Relaxed point defects in Nb3Ga2 (P4/mbm)

Each is one defect in a periodic cell, named by the atoms that it adds and removes. Nearby atoms may have rearranged, and its site needn't be the most stable one. Unless it was free, the lattice is the bulk crystal's, which may come from another functional.

In in place of one Ga atom (Ga23InNb36), relaxed in r2SCAN:
60
Lattice="6.9039 6.9039 0 -6.9039 6.9039 0 0 0 10.534" pbc="T T T"
Ga 0.873 2.586 0.002
Nb -3.448 3.465 0.002
Ga -0.864 4.323 0.002
Ga -4.323 6.031 0.001
In 2.585 6.035 0.002
Nb -6.889 6.906 0.002
Nb -0.058 6.928 0.001
Ga -2.598 7.756 0.002
Ga 4.373 7.823 0.001
Ga 0.868 9.49 0.002
Nb -3.427 10.296 0.001
Ga -0.864 11.222 0.002
Nb -1.19 2.26 1.775
Nb 1.162 4.612 1.805
Nb -2.238 5.687 1.759
Nb 4.748 5.718 1.785
Nb -4.667 8.117 1.759
Nb 2.268 8.198 1.785
Nb -1.21 9.143 1.754
Nb 1.209 11.563 1.761
Ga 0.871 2.576 3.541
Nb -3.453 3.454 3.517
Nb 3.453 3.453 3.515
Ga -0.874 4.321 3.541
Ga -4.317 6.037 3.506
Ga 2.594 6.044 3.476
Nb -6.9 6.901 3.517
Nb 0.003 6.904 3.515
Ga -2.585 7.769 3.504
Ga 4.327 7.777 3.519
Ga 0.86 9.493 3.536
Ga -0.861 11.214 3.536
Nb -1.213 2.237 5.269
Nb 1.233 4.683 5.268
Nb -2.254 5.704 5.268
Nb 4.648 5.695 5.268
Nb -4.65 8.1 5.268
Nb 2.245 8.099 5.268
Nb -1.222 9.132 5.268
Nb 1.222 11.576 5.268
Ga 0.871 2.576 6.996
Nb -3.453 3.454 7.019
Nb 3.453 3.453 7.022
Ga -0.874 4.321 6.995
Ga -4.317 6.037 7.031
Nb -6.9 6.901 7.019
Nb 0.003 6.904 7.022
Ga -2.585 7.769 7.032
Ga 4.327 7.777 7.018
Ga 0.86 9.493 7
Ga -0.861 11.214 7.001
Ga 2.594 6.044 7.061
Nb 1.162 4.612 8.732
Nb -1.19 2.261 8.762
Nb -2.238 5.687 8.778
Nb 4.747 5.717 8.752
Nb -4.667 8.117 8.778
Nb 2.267 8.198 8.752
Nb -1.211 9.143 8.783
Nb 1.209 11.563 8.775
